Relaxed structures from a DFT study of TaCl5 adsorbed on Si0.5Ge0.5(100)-(2×1), with one Cl on each dimer atom

They can include metastable forms and reference structures, such as a clean host or a free molecule. Learned potentials proposed many of the starting structures, and made any amorphous part.

A slab (Cl13Ge28H16Si28Ta), relaxed in r2SCAN+rVV10 with the first 32 atoms held:
86
Lattice="11.0667 0 0 0 11.0667 0 0 0 32" pbc="T T F"
H 3.596 0.844 5.008
H 9.13 0.837 5.006
H 4.705 1.918 5.013
H 10.255 1.961 5.027
H 0.814 3.579 5.035
H 6.37 3.603 5.013
H 1.926 4.693 5.019
H 7.489 4.716 5.039
H 9.122 6.337 5.039
H 3.593 6.367 5
H 4.722 7.495 5.027
H 10.248 7.492 5.04
H 0.82 9.111 5.042
H 6.348 9.117 5.04
H 1.931 10.231 5.012
H 7.464 10.232 5.009
Ge 2.767 0 5.954
Ge 8.3 0 5.954
Si 0 2.767 5.954
Ge 5.533 2.767 5.954
Ge 2.767 5.533 5.954
Si 8.3 5.533 5.954
Si 0 8.3 5.954
Si 5.533 8.3 5.954
Si 1.383 1.383 7.337
Ge 6.917 1.383 7.337
Si 4.15 4.15 7.337
Ge 9.683 4.15 7.337
Si 1.383 6.917 7.337
Si 6.917 6.917 7.337
Ge 4.15 9.683 7.337
Ge 9.683 9.683 7.337
Si 2.724 2.806 8.668
Si 0.047 5.515 8.696
Ge 5.536 5.533 8.72
Ge 2.753 8.277 8.732
Si 8.258 8.303 8.683
Si 5.547 11.048 8.707
Ge 11.065 0.045 8.758
Ge 8.331 2.744 8.779
Ge 4.116 1.383 9.983
Ge 9.661 6.897 9.986
Si 1.365 4.128 10.12
Si 6.941 4.165 10.063
Si 1.395 9.693 10.051
Si 9.71 1.404 10.219
Ge 4.161 6.925 10.212
Ge 6.903 9.669 10.158
Ge 5.542 2.771 11.366
Si 8.286 5.542 11.376
Ge 11.053 8.319 11.367
Si 2.769 11.045 11.355
Ge 8.329 0.001 11.621
Si 0.031 2.772 11.565
Ge 2.722 5.495 11.594
Si 5.534 8.314 11.631
Si 1.437 1.284 12.792
Si 6.972 6.853 12.837
Si 4.092 9.774 12.847
Ge 6.825 1.427 12.946
Ge 4.232 4.108 12.923
Ge 9.654 4.233 12.874
Ge 1.29 6.965 12.928
Si 9.773 9.635 12.89
Ge 3.267 2.183 14.068
Si 6.039 5.116 14.127
Ge 8.809 7.791 14.084
Ge 2.242 8.881 14.102
Si 0.478 10.614 14.077
Si 5.023 0.423 14.158
Ge 7.762 3.337 14.153
Si 10.539 6.048 14.163
Cl 2.237 2.956 15.877
Cl 11.028 0.087 15.979
Cl 5.52 5.726 16.004
Cl 5.58 10.844 16.007
Cl 10.952 5.614 16.113
Cl 8.274 8.316 16.11
Cl 2.738 8.383 16.143
Cl 8.328 2.857 16.178
Cl 5.062 2.747 17.828
Cl 2.798 0.478 18.232
Cl 2.876 5.058 18.427
Ta 2.906 2.749 18.677
Cl 0.586 2.795 18.679
Cl 3.324 2.651 20.873

A slab (Cl13Ge28H16Si28Ta), relaxed in r2SCAN+rVV10 with the first 32 atoms held:
86
Lattice="11.0667 0 0 0 11.0667 0 0 0 32" pbc="T T F"
H 3.596 0.844 5.008
H 9.13 0.837 5.006
H 4.705 1.918 5.013
H 10.255 1.961 5.027
H 0.814 3.579 5.035
H 6.37 3.603 5.013
H 1.926 4.693 5.019
H 7.489 4.716 5.039
H 9.122 6.337 5.039
H 3.593 6.367 5
H 4.722 7.495 5.027
H 10.248 7.492 5.04
H 0.82 9.111 5.042
H 6.348 9.117 5.04
H 1.931 10.231 5.012
H 7.464 10.232 5.009
Ge 2.767 0 5.954
Ge 8.3 0 5.954
Si 0 2.767 5.954
Ge 5.533 2.767 5.954
Ge 2.767 5.533 5.954
Si 8.3 5.533 5.954
Si 0 8.3 5.954
Si 5.533 8.3 5.954
Si 1.383 1.383 7.337
Ge 6.917 1.383 7.337
Si 4.15 4.15 7.337
Ge 9.683 4.15 7.337
Si 1.383 6.917 7.337
Si 6.917 6.917 7.337
Ge 4.15 9.683 7.337
Ge 9.683 9.683 7.337
Si 2.725 2.805 8.669
Si 0.048 5.513 8.694
Ge 5.535 5.534 8.719
Ge 2.754 8.28 8.734
Si 8.258 8.303 8.682
Si 5.546 11.049 8.709
Ge 0.002 0.044 8.759
Ge 8.332 2.74 8.777
Ge 4.117 1.384 9.987
Ge 9.662 6.896 9.981
Si 1.366 4.13 10.121
Si 6.934 4.156 10.056
Si 1.407 9.704 10.059
Si 9.712 1.402 10.218
Ge 4.162 6.927 10.213
Ge 6.903 9.668 10.157
Ge 5.539 2.772 11.372
Si 8.283 5.532 11.359
Ge 11.061 8.318 11.357
Si 2.777 11.057 11.378
Si 0.032 2.772 11.564
Ge 2.725 5.497 11.594
Si 5.537 8.314 11.633
Ge 8.331 11.064 11.617
Si 1.436 1.303 12.812
Si 6.976 6.837 12.823
Ge 6.83 1.417 12.941
Ge 4.221 4.107 12.929
Ge 9.646 4.233 12.862
Ge 1.294 6.976 12.927
Si 9.787 9.632 12.878
Si 4.106 9.774 12.864
Ge 8.824 7.773 14.05
Si 5.004 0.462 14.148
Ge 3.262 2.196 14.105
Ge 7.758 3.329 14.144
Si 6.039 5.103 14.123
Ge 2.247 8.892 14.111
Si 0.479 10.626 14.076
Si 10.572 6.013 14.17
Cl 7.894 8.6 15.88
Cl 10.998 0.152 15.953
Cl 0.067 5.399 16.028
Cl 5.537 5.664 16.021
Cl 5.431 0.024 16.096
Cl 2.71 2.693 16.133
Cl 2.791 8.407 16.143
Cl 8.264 2.84 16.183
Cl 10.669 8.332 17.983
Cl 8.398 6.053 18.216
Cl 8.443 10.612 18.512
Cl 6.167 8.336 18.679
Ta 8.486 8.304 18.748
Cl 8.836 8.159 20.952

A slab (Cl13Ge28H16Si28Ta), relaxed in r2SCAN+rVV10 with the first 32 atoms held:
86
Lattice="11.0667 0 0 0 11.0667 0 0 0 32" pbc="T T F"
H 3.596 0.844 5.008
H 9.13 0.837 5.006
H 4.705 1.918 5.013
H 10.255 1.961 5.027
H 0.814 3.579 5.035
H 6.37 3.603 5.013
H 1.926 4.693 5.019
H 7.489 4.716 5.039
H 9.122 6.337 5.039
H 3.593 6.367 5
H 4.722 7.495 5.027
H 10.248 7.492 5.04
H 0.82 9.111 5.042
H 6.348 9.117 5.04
H 1.931 10.231 5.012
H 7.464 10.232 5.009
Ge 2.767 0 5.954
Ge 8.3 0 5.954
Si 0 2.767 5.954
Ge 5.533 2.767 5.954
Ge 2.767 5.533 5.954
Si 8.3 5.533 5.954
Si 0 8.3 5.954
Si 5.533 8.3 5.954
Si 1.383 1.383 7.337
Ge 6.917 1.383 7.337
Si 4.15 4.15 7.337
Ge 9.683 4.15 7.337
Si 1.383 6.917 7.337
Si 6.917 6.917 7.337
Ge 4.15 9.683 7.337
Ge 9.683 9.683 7.337
Si 2.725 2.805 8.667
Si 0.046 5.514 8.697
Ge 5.536 5.533 8.717
Ge 2.753 8.28 8.735
Si 8.258 8.302 8.682
Si 5.546 11.047 8.71
Ge 0.001 0.044 8.757
Ge 8.331 2.743 8.779
Ge 4.114 1.383 9.985
Ge 9.659 6.898 9.988
Si 1.365 4.126 10.119
Si 6.938 4.165 10.06
Si 1.399 9.701 10.058
Si 9.713 1.4 10.216
Ge 4.163 6.924 10.208
Ge 6.905 9.665 10.157
Ge 5.539 2.774 11.364
Si 8.28 5.542 11.376
Ge 11.052 8.322 11.367
Si 2.768 11.055 11.372
Si 0.032 2.767 11.563
Ge 2.728 5.493 11.587
Si 5.537 8.307 11.631
Ge 8.337 11.06 11.616
Si 1.431 1.294 12.818
Si 6.97 6.847 12.85
Si 4.102 9.77 12.846
Ge 6.831 1.416 12.926
Ge 4.221 4.101 12.925
Ge 9.653 4.23 12.862
Ge 1.294 6.963 12.917
Si 9.772 9.628 12.899
Si 5.008 0.451 14.127
Ge 3.264 2.188 14.098
Ge 7.761 3.325 14.131
Si 6.037 5.094 14.124
Ge 8.813 7.779 14.093
Ge 2.249 8.877 14.09
Si 0.483 10.607 14.081
Si 10.55 6.035 14.151
Cl 11.064 0.068 15.999
Cl 5.548 5.62 16.04
Cl 5.492 11.004 16.049
Cl 2.675 2.73 16.108
Cl 11.016 5.537 16.077
Cl 8.254 8.318 16.112
Cl 2.764 8.383 16.132
Cl 8.283 2.84 16.172
Cl 5.474 2.825 18.593
Cl 2.669 0 18.666
Ta 4.077 1.435 19.716
Cl 2.428 3.069 19.678
Cl 5.726 10.864 19.705
Cl 4.092 1.471 21.978

A slab (Cl13Ge28H16Si28Ta), relaxed in r2SCAN+rVV10 with the first 32 atoms held:
86
Lattice="11.0667 0 0 0 11.0667 0 0 0 32" pbc="T T F"
H 3.596 0.844 5.008
H 9.13 0.837 5.006
H 4.705 1.918 5.013
H 10.255 1.961 5.027
H 0.814 3.579 5.035
H 6.37 3.603 5.013
H 1.926 4.693 5.019
H 7.489 4.716 5.039
H 9.122 6.337 5.039
H 3.593 6.367 5
H 4.722 7.495 5.027
H 10.248 7.492 5.04
H 0.82 9.111 5.042
H 6.348 9.117 5.04
H 1.931 10.231 5.012
H 7.464 10.232 5.009
Ge 2.767 0 5.954
Ge 8.3 0 5.954
Si 0 2.767 5.954
Ge 5.533 2.767 5.954
Ge 2.767 5.533 5.954
Si 8.3 5.533 5.954
Si 0 8.3 5.954
Si 5.533 8.3 5.954
Si 1.383 1.383 7.337
Ge 6.917 1.383 7.337
Si 4.15 4.15 7.337
Ge 9.683 4.15 7.337
Si 1.383 6.917 7.337
Si 6.917 6.917 7.337
Ge 4.15 9.683 7.337
Ge 9.683 9.683 7.337
Si 2.724 2.804 8.666
Si 0.049 5.513 8.699
Ge 5.535 5.534 8.714
Ge 2.753 8.28 8.738
Si 8.258 8.304 8.679
Si 5.546 11.047 8.712
Ge 0.002 0.042 8.756
Ge 8.332 2.742 8.78
Ge 4.109 1.381 9.986
Ge 9.664 6.907 9.981
Si 1.369 4.123 10.123
Si 6.936 4.166 10.056
Si 1.399 9.702 10.062
Si 9.716 1.397 10.216
Ge 4.164 6.92 10.21
Ge 6.907 9.663 10.159
Ge 5.532 2.778 11.36
Si 8.278 5.553 11.358
Ge 11.054 8.324 11.371
Si 2.765 11.056 11.38
Si 0.037 2.759 11.566
Ge 2.734 5.486 11.595
Si 5.54 8.302 11.632
Ge 8.344 11.056 11.617
Si 1.432 1.292 12.839
Ge 9.651 4.241 12.831
Si 6.978 6.843 12.85
Si 4.104 9.764 12.843
Ge 6.819 1.408 12.91
Ge 4.223 4.089 12.943
Ge 1.294 6.956 12.916
Si 9.776 9.627 12.91
Si 5.014 0.435 14.132
Ge 3.268 2.175 14.129
Ge 7.759 3.328 14.084
Si 6.025 5.112 14.146
Si 10.551 6.027 14.149
Ge 8.818 7.775 14.103
Ge 2.255 8.867 14.09
Si 0.491 10.595 14.099
Cl 8.671 2.595 15.96
Cl 5.478 5.733 16.008
Cl 5.539 10.956 16.027
Cl 0.045 11.06 16.039
Cl 2.685 2.684 16.144
Cl 11.027 5.505 16.063
Cl 8.271 8.312 16.122
Cl 2.762 8.387 16.135
Cl 5.896 2.837 18.058
Cl 8.17 5.115 18.328
Cl 8.118 0.548 18.569
Cl 10.398 2.816 18.74
Ta 8.079 2.855 18.824
Cl 7.745 2.975 21.032

A slab (Cl13Ge28H16Si28Ta), relaxed in r2SCAN+rVV10 with the first 32 atoms held:
86
Lattice="11.0667 0 0 0 11.0667 0 0 0 32" pbc="T T F"
H 3.596 0.844 5.008
H 9.13 0.837 5.006
H 4.705 1.918 5.013
H 10.255 1.961 5.027
H 0.814 3.579 5.035
H 6.37 3.603 5.013
H 1.926 4.693 5.019
H 7.489 4.716 5.039
H 9.122 6.337 5.039
H 3.593 6.367 5
H 4.722 7.495 5.027
H 10.248 7.492 5.04
H 0.82 9.111 5.042
H 6.348 9.117 5.04
H 1.931 10.231 5.012
H 7.464 10.232 5.009
Ge 2.767 0 5.954
Ge 8.3 0 5.954
Si 0 2.767 5.954
Ge 5.533 2.767 5.954
Ge 2.767 5.533 5.954
Si 8.3 5.533 5.954
Si 0 8.3 5.954
Si 5.533 8.3 5.954
Si 1.383 1.383 7.337
Ge 6.917 1.383 7.337
Si 4.15 4.15 7.337
Ge 9.683 4.15 7.337
Si 1.383 6.917 7.337
Si 6.917 6.917 7.337
Ge 4.15 9.683 7.337
Ge 9.683 9.683 7.337
Si 2.726 2.805 8.669
Si 0.05 5.513 8.695
Ge 5.537 5.532 8.72
Ge 2.755 8.275 8.732
Si 8.258 8.304 8.682
Si 5.547 11.051 8.709
Ge 11.063 0.046 8.758
Ge 8.329 2.744 8.781
Ge 4.118 1.387 9.988
Ge 9.664 6.898 9.979
Si 1.395 9.692 10.046
Si 1.367 4.127 10.122
Si 6.939 4.165 10.068
Si 9.709 1.404 10.221
Ge 4.162 6.921 10.214
Ge 6.904 9.672 10.158
Ge 5.538 2.777 11.383
Si 8.294 5.544 11.369
Ge 11.053 8.32 11.361
Si 2.768 11.042 11.35
Ge 8.326 0.005 11.625
Si 0.033 2.771 11.566
Ge 2.727 5.491 11.6
Si 5.537 8.314 11.627
Si 1.44 1.28 12.79
Si 6.98 6.854 12.827
Si 4.091 9.773 12.839
Ge 9.655 4.234 12.872
Ge 1.29 6.965 12.922
Si 9.774 9.635 12.884
Ge 6.824 1.431 12.959
Ge 4.231 4.112 12.953
Ge 3.263 2.174 14.084
Si 6.052 5.132 14.134
Ge 8.814 7.792 14.08
Ge 2.244 8.878 14.096
Si 0.481 10.608 14.073
Si 5.028 0.406 14.165
Ge 7.769 3.343 14.162
Si 10.542 6.051 14.158
Cl 2.108 2.921 15.842
Cl 11.023 0.049 15.983
Cl 5.565 5.846 15.982
Cl 5.627 10.733 15.965
Cl 10.957 5.637 16.113
Cl 8.314 8.318 16.114
Cl 2.728 8.375 16.138
Cl 8.4 2.857 16.168
Cl 5.08 2.753 17.371
Cl 2.89 0.486 18.111
Cl 2.999 5.082 18.28
Ta 3.037 2.771 18.489
Cl 0.739 2.819 18.777
Cl 3.744 2.679 20.615
